Relaxed point defects in Ti8C6MoSb2 (Cm)

Each is one defect in a periodic cell, named by the atoms that it adds and removes. Nearby atoms may have rearranged, and its site needn't be the most stable one. Unless it was free, the lattice is the bulk crystal's, which may come from another functional.

One Sb vacancy (C18Mo3Sb5Ti24), relaxed in r2SCAN:
50
Lattice="-1.7412 0 9.2057 6.2484 -4.6827 9.2077 12.4968 0 18.4153" pbc="T T T"
Ti 4.479 -1.56 6.796
C 2.696 -1.56 7.864
Ti 0.921 -1.56 9.21
C 4.468 -1.56 10.383
C 1.808 -0.011 10.507
Mo 5.356 -3.079 11.436
Mo 5.356 -0.04 11.436
Ti 2.722 -1.56 11.516
Sb 4.596 -1.56 13.734
Sb 8.824 -3.263 13.796
Ti 5.412 -3.115 16.014
Ti 10.697 -3.082 16.047
Ti 5.412 -0.005 16.014
Ti 10.697 -0.038 16.047
Ti 8.062 -4.671 16.092
Ti 8.106 -1.56 16.063
C 3.624 -3.121 16.995
C 6.29 -1.56 17.043
C 6.283 -4.676 17.081
C 11.596 -1.56 17.129
C 8.95 -3.107 17.153
C 8.95 -0.013 17.153
Ti 4.525 -1.56 18.345
Ti 4.513 -4.681 18.377
Ti 9.828 -4.67 18.386
Ti 7.16 -3.11 18.412
Ti 9.831 -1.56 18.423
Ti 7.16 -0.009 18.412
C 5.399 -3.12 19.658
C 10.737 -3.131 19.674
C 8.054 -1.56 19.754
Ti 6.252 -4.681 20.725
Mo 11.619 -1.56 20.705
Ti 8.957 -3.13 20.777
Ti 6.248 -1.56 20.776
Sb 15.073 -4.539 23.004
Sb 10.055 -1.56 22.991
Sb 13.397 -1.56 23.002
Ti 14.311 -3.132 25.3
Ti 11.636 -1.56 25.294
C 9.873 -4.681 26.203
C 12.531 -3.126 26.289
Ti 10.762 -3.122 27.585
Ti 16.077 -3.132 27.594
C 11.648 -1.56 28.824
C 11.647 -4.682 28.866
C 16.985 -4.671 28.882
C 14.305 -3.109 28.923
Ti 12.501 -3.122 29.933
Ti 15.205 -4.672 29.984
